Relaxed structures from a DFT study of interstitial H in amorphous In-Ga-Zn oxide (In:Ga:Zn = 10:1:1)

They can include metastable forms and reference structures, such as a clean host or a free molecule. Learned potentials proposed many of the starting structures, and made any amorphous part.

A periodic cell (Ga6HIn60O105Zn6, charge +1), relaxed in r2SCAN:
178
Lattice="13.3636 0 0 0 13.3636 0 0 0 13.3636" pbc="T T T"
In 4.246 12.637 0.014
In 4.213 3.384 0.15
In 6.38 9.988 0.116
O 0.479 1.86 0.173
O 3.39 8.144 0.218
In 10.612 3.655 0.296
O 0.89 6.157 0.574
In 8.132 6.439 0.608
O 11.057 1.632 0.931
O 4.293 5.541 0.867
O 1.436 9.993 0.918
In 7.589 3.332 1.041
O 2.36 13.174 0.951
O 12.468 4.22 1.081
O 6.716 8.169 1.25
O 4.558 10.564 1.187
Zn 8.207 12.669 1.175
O 2.521 3.273 1.404
O 10.098 9.756 1.426
In 2.677 6.749 1.575
In 12.922 9.447 1.576
O 7.448 10.981 1.749
O 7.849 1.238 1.777
O 5.566 2.908 1.778
O 5.205 13.091 1.829
O 7.083 5.16 1.934
In 12.811 2.275 2.031
O 10.04 12.773 2.049
O 9.534 3.444 2.223
In 2.463 1.408 2.349
O 12.295 7.672 2.287
In 2.889 10.013 2.381
In 8.295 9.132 2.548
Zn 5.154 4.72 2.571
In 13.051 5.761 2.573
O 8.86 7.071 2.656
In 9.766 1.356 2.809
Zn 5.527 7.898 2.81
In 6.048 1.197 2.863
O 12.548 11.014 2.885
In 5.634 11.271 2.897
O 3.66 8.127 3.005
In 10.511 11.063 3.079
O 1.647 6.354 3.344
O 0.671 1.208 3.354
O 0.391 3.907 3.445
Zn 10.706 7.484 3.357
O 11.508 2.22 3.784
O 5.545 6.183 3.832
O 6.487 9.376 3.824
O 3.717 11.353 3.821
O 11.376 5.766 3.932
In 7.656 5.92 3.928
O 1.499 9.397 3.875
O 4.031 3.731 4.035
O 3.511 1.008 4.145
O 9.919 9.135 4.062
In 10.405 4.01 4.203
O 6.896 12.356 4.228
In 2.197 4.586 4.323
H 7.776 11.944 4.29
In 0.248 10.785 4.611
O 8.385 4.172 4.701
O 9.059 1.184 4.884
O 6.051 1.465 4.895
In 2.569 7.902 4.916
Ga 3.063 12.717 4.853
In 13.299 2.502 4.995
O 9.837 11.561 5
Ga 4.459 2.447 5.3
O 1.306 12.363 5.407
O 3.115 5.984 5.737
In 7.608 2.62 5.839
In 5.207 5.732 5.896
O 6.978 6.967 5.896
In 6.288 9.015 5.892
Ga 9.571 13.093 5.935
O 12.361 9.928 5.968
O 11.38 3.713 6.147
O 1.297 3.805 6.106
In 10.224 9.652 6.097
In 6.202 12.802 6.171
O 5.76 3.694 6.264
O 0.921 7.465 6.252
O 4.139 8.811 6.255
O 4.061 12.571 6.412
O 13.336 1.431 6.819
O 3.588 2.241 6.943
Ga 12.859 8.377 6.87
O 8.278 9.132 6.854
O 11.137 7.644 7.008
O 6.042 10.798 7.037
O 8.13 12.64 7.021
O 10.857 13.331 7.234
In 11.146 1.992 7.273
O 9.053 5.407 7.322
In 1.591 5.711 7.322
In 11.181 5.528 7.386
In 0.668 12.731 7.36
O 8.843 2.333 7.513
In 3.889 10.583 7.517
O 6.14 0.981 7.623
In 1.569 2.553 7.875
In 8.095 7.14 7.871
O 5.097 5.708 7.968
O 10.303 10.42 8.142
O 1.825 10.898 8.087
In 4.166 0.525 8.216
O 13.106 5.175 8.21
In 8.07 10.814 8.17
In 4.707 3.667 8.271
O 2.053 0.46 8.535
O 13.049 8.836 8.638
O 2.613 4.29 8.721
In 7.929 0.795 8.801
In 8.676 3.963 8.92
O 2.385 6.985 8.858
In 4.514 7.386 9.002
O 6.508 7.954 8.956
O 11.64 2.261 9.231
O 4.113 12.06 9.249
O 13.008 12.564 9.162
In 10.99 12.13 9.289
In 1.588 8.916 9.395
O 3.785 9.347 9.367
O 6.408 3.46 9.546
O 10.648 4.889 9.451
In 11.14 8.876 9.461
O 8.986 12.449 9.553
O 4.127 2.044 9.73
O 9.212 8.019 9.68
O 0.788 2.553 9.937
O 7.011 10.566 9.935
In 12.568 4.127 10.012
O 8.084 5.628 10.012
In 2.06 12.039 10.029
Zn 13.072 0.902 10.191
O 8.812 2.24 10.224
O 6.704 0.232 10.421
In 2.365 5.558 10.535
In 5.007 10.773 10.643
Ga 10.525 2.021 10.731
O 11.714 7.296 10.823
In 7.401 8.53 10.78
O 4.454 6.108 10.863
In 9.882 6.265 10.908
O 1.047 10.397 10.914
O 11.058 10.482 10.945
In 6.399 5.021 10.996
O 11.309 0.376 11.126
In 5.81 1.892 11.072
In 2.524 1.979 11.061
O 1.689 7.782 11.328
In 7.881 12.017 11.327
O 1.39 0.211 11.379
O 0.418 5.159 11.417
O 11.336 3.351 11.723
O 5.493 8.993 11.781
Zn 12.772 10.758 11.849
O 3.326 11.344 11.875
O 2.728 3.882 11.989
O 6.879 6.683 12.222
In 13.254 7.146 12.21
O 8.251 9.846 12.261
O 6.092 3.493 12.45
O 6.006 11.788 12.396
O 4.168 1.346 12.464
In 2.347 9.547 12.457
In 4.92 7.119 12.743
In 10.23 9.259 12.75
O 9.669 7.226 12.783
O 9.013 12.837 12.815
O 12.405 9.057 12.947
O 8.8 4.491 13.084
Ga 0.905 0.074 13.195
O 12.832 12.246 13.176
In 10.982 13.221 13.22
In 0.965 4.031 13.287

A periodic cell (Ga6HIn60O105Zn6, charge +1), relaxed in HSE06:
178
Lattice="13.3636 0 0 0 13.3636 0 0 0 13.3636" pbc="T T T"
In 4.221 3.368 0.143
In 6.386 9.987 0.116
O 0.459 1.871 0.158
O 3.381 8.127 0.208
In 10.621 3.641 0.303
O 0.889 6.143 0.557
In 8.118 6.433 0.614
O 11.059 1.626 0.932
O 4.277 5.533 0.87
O 1.448 9.972 0.937
O 2.364 13.192 0.918
In 7.618 3.329 1.106
O 12.474 4.208 1.081
O 4.561 10.555 1.187
Zn 8.244 12.656 1.179
O 6.724 8.182 1.26
O 2.533 3.225 1.371
O 10.06 9.751 1.441
In 2.669 6.74 1.565
In 12.942 9.425 1.582
O 7.859 1.229 1.797
O 5.588 2.905 1.772
O 7.434 10.986 1.753
O 5.187 13.103 1.818
In 12.81 2.274 2.025
O 7.091 5.159 1.954
O 10.049 12.771 2.078
In 2.469 1.388 2.341
O 9.553 3.411 2.253
O 12.311 7.665 2.293
In 2.9 10 2.39
Zn 5.147 4.719 2.567
In 13.049 5.748 2.571
In 8.279 9.135 2.559
O 8.839 7.08 2.67
In 9.782 1.342 2.826
Zn 5.521 7.899 2.815
In 6.053 1.19 2.85
O 12.545 10.967 2.897
In 5.622 11.284 2.875
O 3.647 8.112 3
In 10.517 11.053 3.081
O 0.672 1.202 3.323
O 1.641 6.339 3.322
Zn 10.7 7.487 3.339
O 0.404 3.897 3.445
O 11.527 2.221 3.797
O 5.56 6.178 3.843
O 6.477 9.387 3.825
O 3.713 11.369 3.794
O 11.367 5.75 3.884
In 7.655 5.921 3.931
O 1.522 9.41 3.898
O 4.006 3.732 4.03
O 3.489 1.002 4.148
O 9.908 9.143 4.07
In 10.419 4.003 4.211
O 6.849 12.36 4.237
In 2.188 4.598 4.333
H 7.737 11.98 4.27
In 0.243 10.767 4.619
O 8.405 4.2 4.718
O 9.056 1.181 4.879
O 6.051 1.493 4.872
In 2.569 7.909 4.923
Ga 3.059 12.707 4.854
In 13.337 2.468 4.968
O 9.906 11.572 5.015
Ga 4.458 2.455 5.287
O 1.303 12.338 5.416
O 3.108 5.996 5.73
In 7.607 2.638 5.815
In 5.201 5.744 5.897
O 6.952 6.995 5.911
In 6.276 9.032 5.88
Ga 9.567 13.097 5.934
O 12.371 9.914 5.977
O 1.297 3.799 6.1
In 10.234 9.66 6.098
O 11.336 3.739 6.17
O 4.13 8.845 6.227
In 6.195 12.781 6.187
O 5.755 3.707 6.255
O 0.936 7.475 6.272
O 4.058 12.554 6.411
O 13.344 1.431 6.797
O 3.6 2.24 6.938
Ga 12.86 8.368 6.885
O 8.277 9.149 6.856
O 11.148 7.631 6.985
O 6.034 10.785 7.046
O 8.125 12.619 7.006
O 10.815 0.016 7.252
In 11.153 2.016 7.268
In 1.594 5.72 7.329
O 9.04 5.448 7.37
In 11.172 5.539 7.403
In 0.688 12.727 7.363
O 8.801 2.356 7.502
In 3.885 10.573 7.525
O 6.131 0.936 7.632
In 1.577 2.552 7.856
In 8.094 7.185 7.858
O 5.04 5.715 7.951
O 10.303 10.417 8.146
O 1.836 10.904 8.113
In 4.16 0.516 8.209
O 13.11 5.188 8.2
In 8.073 10.82 8.172
In 4.707 3.67 8.257
O 2.057 0.458 8.522
O 2.613 4.284 8.704
O 13.046 8.821 8.654
In 7.934 0.806 8.792
In 8.674 3.981 8.918
O 2.376 6.975 8.891
In 4.511 7.37 9.033
O 6.516 7.89 9.012
O 12.977 12.58 9.122
O 11.657 2.294 9.215
O 4.121 12.055 9.259
In 10.976 12.136 9.272
O 10.668 4.905 9.449
In 1.58 8.914 9.42
O 3.79 9.332 9.359
O 6.381 3.484 9.541
In 11.142 8.893 9.485
O 8.978 12.451 9.543
O 4.122 2.036 9.711
O 9.219 8.015 9.679
O 0.803 2.556 9.912
O 7.019 10.561 9.934
In 12.583 4.142 9.996
In 2.085 12.032 10.037
O 8.116 5.576 10.098
Zn 13.075 0.907 10.158
O 8.834 2.254 10.183
O 6.747 0.272 10.441
In 2.372 5.515 10.518
In 5.015 10.752 10.642
Ga 10.539 2.058 10.707
In 7.413 8.529 10.793
O 4.439 6.098 10.871
In 9.898 6.277 10.902
O 11.711 7.317 10.855
O 1.055 10.419 10.921
O 11.06 10.485 10.945
In 2.529 1.976 11.04
In 6.397 5.015 11.015
O 11.306 0.411 11.107
In 5.794 1.903 11.053
O 1.673 7.827 11.345
In 7.877 12.029 11.321
O 1.404 0.216 11.358
O 0.436 5.164 11.399
O 11.326 3.379 11.72
O 5.506 8.988 11.786
Zn 12.768 10.758 11.857
O 3.344 11.326 11.877
O 2.72 3.861 11.983
In 13.267 7.147 12.204
O 6.85 6.665 12.252
O 8.254 9.832 12.262
O 4.17 1.336 12.438
O 6.062 3.486 12.428
O 6.01 11.777 12.385
In 2.346 9.557 12.472
In 4.903 7.115 12.736
O 9.642 7.221 12.78
In 10.219 9.245 12.777
O 9.044 12.784 12.813
O 12.391 9.061 12.968
Ga 0.906 0.096 13.173
O 8.802 4.465 13.152
O 12.829 12.279 13.154
In 10.992 13.249 13.181
In 0.972 4.022 13.282
In 4.252 12.643 13.361

A periodic cell (Ga6HIn60O105Zn6, charge -1), relaxed in r2SCAN:
178
Lattice="13.3636 0 0 0 13.3636 0 0 0 13.3636" pbc="T T T"
O 0.441 1.865 0.011
In 4.242 12.663 0.046
In 6.354 9.992 0.143
In 4.251 3.338 0.176
In 10.649 3.624 0.308
O 3.45 8.166 0.254
O 0.937 6.141 0.574
In 8.159 6.415 0.616
O 11.114 1.614 0.925
O 4.306 5.53 0.901
O 1.466 9.935 0.929
O 2.304 13.079 0.883
O 12.515 4.202 1.067
In 7.647 3.282 1.177
O 4.573 10.689 1.249
Zn 8.307 12.589 1.174
O 6.684 8.157 1.252
O 2.54 3.118 1.374
O 10.071 9.747 1.443
O 7.941 1.131 1.64
In 2.708 6.758 1.591
In 12.945 9.421 1.56
O 5.61 2.872 1.749
O 7.402 10.988 1.729
O 4.769 0.094 1.994
In 12.93 2.238 1.969
O 7.136 5.159 1.967
O 10.128 12.745 2.035
O 12.3 7.647 2.242
In 2.752 1.219 2.342
O 9.616 3.408 2.275
In 2.893 10.034 2.412
Zn 5.215 4.65 2.598
In 13.086 5.738 2.564
O 8.866 7.116 2.644
In 8.261 9.167 2.568
In 9.835 1.318 2.809
Zn 5.537 7.883 2.836
O 12.573 10.974 2.858
In 6.274 1.149 2.996
O 3.67 8.141 3.025
In 5.609 11.393 2.958
In 10.534 11.05 3.097
O 0.797 1.111 3.196
O 1.668 6.335 3.347
Zn 10.713 7.497 3.329
O 0.442 3.857 3.427
H 7.34 2.695 3.61
O 11.636 2.179 3.77
O 5.586 6.163 3.835
O 6.458 9.402 3.821
O 3.644 11.395 3.841
O 11.434 5.787 3.904
In 7.712 5.923 3.937
O 1.496 9.372 3.888
O 4.056 3.706 4.035
O 6.818 12.577 4.049
O 9.903 9.152 4.086
In 10.551 3.986 4.213
In 2.223 4.553 4.312
O 3.263 1.083 4.405
In 0.216 10.748 4.613
O 9.205 1.158 4.873
In 0.14 2.285 4.89
O 8.627 4.392 4.881
In 2.576 7.886 4.93
Ga 3.006 12.714 4.943
O 5.916 1.384 5.087
O 10.33 11.596 5.089
Ga 4.412 2.426 5.34
O 1.233 12.328 5.437
In 7.632 2.667 5.599
O 3.133 5.958 5.733
In 5.233 5.727 5.901
O 6.968 7.005 5.917
In 6.29 9.028 5.879
Ga 9.631 13.047 5.912
O 12.425 9.844 6.007
In 6.226 12.78 6.047
O 1.33 3.732 6.085
In 10.288 9.661 6.124
O 11.37 3.754 6.192
O 5.782 3.715 6.258
O 0.938 7.408 6.26
O 4.131 8.8 6.259
O 4.032 12.496 6.459
O 13.342 1.383 6.786
O 8.311 9.152 6.847
Ga 12.887 8.306 6.912
O 8.161 12.552 6.905
O 3.608 2.255 7.022
O 11.146 7.628 7.043
O 6.046 10.78 7.03
In 11.135 2.013 7.228
O 10.796 0.01 7.337
In 1.622 5.669 7.324
O 8.753 2.352 7.409
O 9.048 5.469 7.383
In 11.173 5.52 7.408
In 0.644 12.684 7.387
In 3.9 10.567 7.53
O 6.135 0.772 7.7
In 1.579 2.52 7.872
In 8.11 7.198 7.867
O 5.093 5.71 7.979
O 1.825 10.853 8.118
In 4.17 0.482 8.22
O 13.13 5.189 8.212
O 10.329 10.405 8.168
In 8.051 10.824 8.157
In 4.725 3.659 8.267
O 2.047 0.424 8.521
In 7.937 0.789 8.746
O 2.62 4.282 8.734
O 13.066 8.78 8.675
In 8.621 3.958 8.848
O 2.398 6.972 8.866
In 4.527 7.378 9.019
O 6.522 7.942 8.99
O 11.686 2.266 9.193
O 13.001 12.526 9.187
O 4.106 12.033 9.288
In 10.968 12.148 9.284
O 10.663 4.859 9.443
In 1.608 8.898 9.408
O 3.803 9.33 9.383
O 6.416 3.454 9.521
In 11.147 8.863 9.478
O 8.952 12.422 9.515
O 4.131 2.023 9.734
O 9.222 8.004 9.706
O 0.811 2.544 9.927
O 7.009 10.551 9.947
In 12.594 4.128 9.998
In 2.071 12.008 10.04
O 8.845 2.235 10.131
O 8.108 5.575 10.061
Zn 13.082 0.894 10.171
O 6.783 0.261 10.47
In 2.391 5.544 10.542
Ga 10.544 2.052 10.674
In 5.014 10.759 10.669
O 11.735 7.26 10.822
In 7.409 8.51 10.81
O 4.47 6.121 10.884
In 9.903 6.228 10.903
O 1.059 10.366 10.93
In 6.397 5.01 10.995
O 11.046 10.459 10.96
O 11.298 0.392 11.09
In 5.809 1.883 11.065
In 2.535 1.969 11.069
O 1.396 0.193 11.332
In 7.879 12.008 11.322
O 0.442 5.143 11.42
O 1.713 7.761 11.353
O 11.323 3.368 11.705
O 5.493 8.986 11.809
Zn 12.769 10.731 11.83
O 3.341 11.316 11.898
O 2.769 3.88 11.987
O 6.904 6.671 12.233
In 13.267 7.122 12.216
O 8.232 9.812 12.284
O 4.162 1.315 12.444
O 6.06 3.495 12.402
O 6.006 11.808 12.431
In 2.372 9.525 12.466
In 4.959 7.097 12.791
O 9.692 7.202 12.783
In 10.216 9.257 12.767
O 9.11 12.65 12.801
O 12.405 9.036 12.94
Ga 0.899 0.072 13.145
O 12.841 12.228 13.129
O 8.811 4.437 13.16
In 11.018 13.224 13.189
In 1.022 4.004 13.282

A periodic cell (Ga6HIn60O105Zn6, charge -1), relaxed in HSE06:
178
Lattice="13.3636 0 0 0 13.3636 0 0 0 13.3636" pbc="T T T"
O 0.434 1.873 0.014
In 4.247 12.664 0.028
In 6.367 9.993 0.141
In 4.265 3.322 0.166
O 3.436 8.149 0.239
In 10.658 3.602 0.312
O 0.935 6.127 0.556
In 8.144 6.393 0.617
O 2.309 13.088 0.85
O 11.121 1.602 0.93
O 4.297 5.53 0.906
O 1.474 9.919 0.946
O 12.521 4.188 1.063
O 4.578 10.682 1.244
Zn 8.336 12.582 1.189
O 2.561 3.083 1.338
In 7.706 3.278 1.343
O 6.694 8.168 1.257
O 10.046 9.739 1.453
In 2.701 6.749 1.579
In 12.964 9.394 1.573
O 7.96 1.112 1.713
O 5.638 2.872 1.734
O 7.399 10.986 1.732
O 4.768 0.102 1.964
In 12.931 2.238 1.972
O 7.14 5.174 2.003
O 10.151 12.729 2.054
O 12.313 7.632 2.248
In 2.758 1.204 2.32
O 9.666 3.37 2.328
In 2.905 10.021 2.414
Zn 5.207 4.649 2.595
In 13.085 5.72 2.558
In 8.256 9.161 2.568
O 8.854 7.119 2.659
In 9.871 1.287 2.839
Zn 5.532 7.88 2.834
O 12.572 10.924 2.878
In 5.607 11.381 2.943
In 6.258 1.132 2.999
O 3.66 8.129 3.016
In 10.542 11.031 3.104
O 0.809 1.109 3.173
O 1.661 6.324 3.324
Zn 10.712 7.487 3.323
O 0.461 3.845 3.418
H 7.323 2.736 3.6
O 11.665 2.173 3.797
O 6.458 9.401 3.82
O 3.644 11.402 3.812
O 11.436 5.762 3.874
O 5.595 6.165 3.853
O 1.516 9.382 3.902
O 4.03 3.707 4.025
In 7.709 5.936 3.951
O 9.902 9.154 4.094
O 6.759 12.575 4.06
In 10.56 3.978 4.238
In 2.215 4.567 4.318
O 3.276 1.065 4.382
In 0.222 10.731 4.623
O 9.203 1.16 4.871
In 0.183 2.259 4.867
O 8.632 4.415 4.887
In 2.575 7.895 4.931
Ga 3.012 12.703 4.933
O 5.928 1.406 5.082
O 10.318 11.598 5.09
Ga 4.411 2.431 5.322
O 1.242 12.305 5.445
In 7.628 2.695 5.589
O 3.119 5.974 5.724
In 5.22 5.747 5.903
O 6.942 7.035 5.939
In 6.276 9.048 5.867
Ga 9.617 13.052 5.909
O 12.423 9.842 6.009
O 1.333 3.722 6.074
In 10.288 9.671 6.125
In 6.217 12.784 6.052
O 5.763 3.739 6.241
O 11.323 3.772 6.225
O 4.121 8.835 6.231
O 0.952 7.431 6.279
O 4.029 12.485 6.455
O 13.358 1.38 6.765
Ga 12.883 8.309 6.921
O 8.307 9.17 6.856
O 8.151 12.54 6.892
O 3.615 2.249 7.008
O 11.154 7.619 7.017
O 6.039 10.773 7.033
In 11.168 2.02 7.225
O 10.757 0.047 7.338
In 1.623 5.686 7.329
O 8.705 2.373 7.4
O 9.036 5.506 7.431
In 11.163 5.533 7.427
In 0.673 12.679 7.391
In 3.898 10.565 7.535
O 6.128 0.732 7.714
In 1.592 2.521 7.853
In 8.104 7.239 7.858
O 5.031 5.724 7.962
O 1.836 10.861 8.142
In 4.165 0.474 8.212
In 4.721 3.667 8.239
O 13.135 5.196 8.196
O 10.328 10.407 8.17
In 8.042 10.838 8.155
O 2.055 0.423 8.513
In 7.939 0.804 8.737
O 2.619 4.282 8.709
O 13.058 8.778 8.685
In 8.61 3.968 8.844
O 2.383 6.969 8.896
In 4.518 7.37 9.047
O 6.529 7.867 9.055
O 12.967 12.545 9.141
O 11.704 2.288 9.184
O 4.116 12.03 9.296
In 10.952 12.158 9.26
O 10.692 4.877 9.443
In 1.596 8.9 9.428
O 3.807 9.321 9.371
O 6.4 3.486 9.487
In 11.145 8.886 9.5
O 8.943 12.428 9.504
O 4.124 2.022 9.709
O 9.228 7.999 9.704
O 0.826 2.547 9.902
O 7.018 10.548 9.948
In 12.611 4.137 9.981
Zn 13.085 0.897 10.144
O 8.868 2.245 10.088
O 8.149 5.508 10.149
In 2.099 12.004 10.053
O 6.821 0.305 10.485
In 2.393 5.505 10.523
Ga 10.555 2.079 10.656
In 5.022 10.74 10.667
In 7.423 8.51 10.828
O 4.448 6.123 10.887
In 9.923 6.242 10.891
O 11.73 7.291 10.853
O 1.061 10.391 10.934
In 5.79 1.897 11.034
In 2.542 1.966 11.05
In 6.379 5.021 10.98
O 11.043 10.457 10.969
O 11.291 0.417 11.076
O 1.403 0.198 11.314
In 7.874 12.03 11.318
O 0.453 5.152 11.398
O 1.694 7.806 11.364
O 11.312 3.387 11.704
O 5.508 8.984 11.815
Zn 12.763 10.731 11.844
O 3.356 11.295 11.895
O 2.75 3.862 11.976
In 13.28 7.123 12.209
O 5.978 3.511 12.328
O 6.878 6.656 12.253
O 8.243 9.8 12.287
O 4.161 1.298 12.413
O 6.008 11.797 12.416
In 2.365 9.535 12.478
In 4.945 7.095 12.785
O 9.666 7.186 12.781
In 10.213 9.231 12.791
O 9.114 12.645 12.801
O 12.397 9.037 12.964
Ga 0.899 0.088 13.128
O 12.832 12.26 13.11
In 11.014 13.243 13.159
In 1.03 3.994 13.276
O 8.804 4.388 13.265

A periodic cell (Ga6HIn60O105Zn6, charge +1), relaxed in r2SCAN:
178
Lattice="13.3636 0 0 0 13.3636 0 0 0 13.3636" pbc="T T T"
O 0.443 1.874 0.026
In 4.204 12.647 0.003
In 6.356 10.014 0.141
In 4.242 3.34 0.175
In 10.649 3.641 0.283
O 3.437 8.159 0.257
O 0.913 6.138 0.575
In 8.143 6.437 0.637
O 11.134 1.608 0.89
O 4.291 5.518 0.895
O 1.472 9.957 0.909
O 2.273 13.078 0.866
In 7.607 3.317 1.054
O 12.5 4.198 1.069
O 4.571 10.674 1.237
Zn 8.263 12.617 1.154
O 6.68 8.181 1.262
O 2.538 3.116 1.377
O 10.009 9.742 1.45
In 2.686 6.748 1.586
In 12.995 9.39 1.599
O 7.885 1.186 1.748
O 5.625 2.892 1.791
O 7.381 11.03 1.755
O 4.71 0.028 1.936
In 12.929 2.247 1.976
O 7.108 5.148 1.953
O 10.099 12.714 1.985
O 9.579 3.397 2.215
In 2.7 1.209 2.321
O 12.265 7.642 2.265
In 2.896 10.028 2.396
Zn 5.169 4.691 2.597
In 13.039 5.737 2.566
In 8.238 9.162 2.582
In 9.875 1.317 2.673
O 8.823 7.094 2.676
Zn 5.516 7.904 2.837
In 6.116 1.137 2.892
O 12.566 10.971 2.853
O 3.647 8.13 3.022
In 5.607 11.372 2.962
In 10.532 11.026 3.077
O 0.784 1.148 3.248
O 1.626 6.334 3.336
Zn 10.673 7.491 3.335
O 0.367 3.862 3.442
O 11.534 2.126 3.803
O 5.558 6.188 3.844
O 6.449 9.425 3.837
O 11.348 5.757 3.892
In 7.664 5.898 3.947
O 1.466 9.376 3.851
O 3.672 11.355 3.859
O 4.009 3.742 4.012
O 9.875 9.139 4.086
O 6.755 12.665 4.082
In 10.46 3.965 4.184
O 3.424 1.037 4.328
In 2.174 4.564 4.312
H 8.203 0.254 4.403
In 0.206 10.758 4.615
O 8.981 0.799 4.703
O 8.42 4.131 4.679
O 6.085 1.709 4.864
In 0.068 2.331 4.915
In 2.543 7.896 4.916
Ga 3.038 12.704 4.926
O 10.359 11.531 5.088
Ga 4.416 2.471 5.295
O 1.268 12.331 5.422
O 3.088 5.969 5.73
In 5.168 5.826 5.925
O 6.99 6.969 5.909
In 6.31 9.009 5.893
In 7.483 2.805 5.955
O 12.425 9.838 6.009
Ga 9.693 12.911 6.002
O 1.308 3.733 6.087
In 10.289 9.586 6.126
In 6.228 12.739 6.081
O 11.322 3.731 6.15
O 5.678 3.806 6.326
O 0.927 7.411 6.258
O 4.149 8.779 6.254
O 4.076 12.518 6.446
O 13.336 1.384 6.791
Ga 12.88 8.303 6.914
O 8.312 9.105 6.864
O 8.167 12.513 6.937
O 3.62 2.248 6.979
O 11.137 7.604 7.015
O 6.058 10.769 7.037
O 10.825 0.021 7.339
In 11.213 2.017 7.263
O 9.002 5.377 7.331
In 1.6 5.682 7.335
O 8.836 2.313 7.441
In 11.153 5.504 7.386
In 0.672 12.676 7.377
O 6.191 0.918 7.538
In 3.907 10.557 7.524
In 1.595 2.515 7.861
In 8.089 7.129 7.903
O 5.081 5.758 8.003
O 1.837 10.854 8.103
In 4.212 0.512 8.199
O 13.1 5.163 8.191
O 10.332 10.397 8.168
In 8.082 10.762 8.187
In 4.679 3.711 8.3
O 2.075 0.429 8.498
In 7.955 0.753 8.738
O 2.604 4.289 8.733
O 13.05 8.764 8.68
In 8.675 3.943 8.926
O 2.39 6.978 8.874
O 6.528 7.962 8.999
In 4.526 7.405 9.062
O 11.677 2.272 9.223
O 13.013 12.534 9.168
O 4.133 12.053 9.251
In 10.995 12.11 9.342
O 10.648 4.88 9.441
In 1.595 8.9 9.406
O 3.795 9.349 9.391
O 6.414 3.466 9.532
In 11.145 8.856 9.5
O 8.975 12.417 9.529
O 4.141 2.034 9.713
O 9.22 8.001 9.708
O 0.813 2.544 9.912
In 12.588 4.132 10.001
O 8.097 5.603 10.041
O 7.017 10.556 9.954
In 2.086 12.014 10.025
Zn 13.099 0.891 10.162
O 8.832 2.2 10.16
O 6.709 0.231 10.367
In 2.381 5.564 10.556
Ga 10.541 2.016 10.698
In 5.021 10.771 10.65
O 11.72 7.261 10.849
In 7.417 8.526 10.826
O 4.471 6.115 10.9
In 9.888 6.237 10.932
O 1.062 10.371 10.919
In 6.401 5.015 11.011
O 11.059 10.464 10.977
O 11.31 0.363 11.082
In 5.821 1.881 11.052
In 2.538 1.978 11.054
O 1.402 0.199 11.322
In 7.866 12.03 11.318
O 0.432 5.142 11.419
O 1.706 7.757 11.355
O 11.315 3.358 11.694
O 5.498 8.997 11.81
Zn 12.791 10.709 11.861
O 3.341 11.317 11.865
O 2.77 3.882 11.984
O 6.899 6.673 12.245
In 13.262 7.125 12.228
O 8.247 9.861 12.29
O 4.174 1.332 12.432
O 6.107 3.471 12.442
O 6.002 11.828 12.42
In 2.378 9.521 12.452
In 4.954 7.109 12.795
O 9.668 7.221 12.798
In 10.223 9.251 12.787
O 9.015 12.866 12.782
O 12.403 9.036 12.976
Ga 0.873 0.079 13.126
O 8.826 4.481 13.11
O 12.824 12.23 13.125
In 10.994 13.192 13.17
In 1.013 4.007 13.273
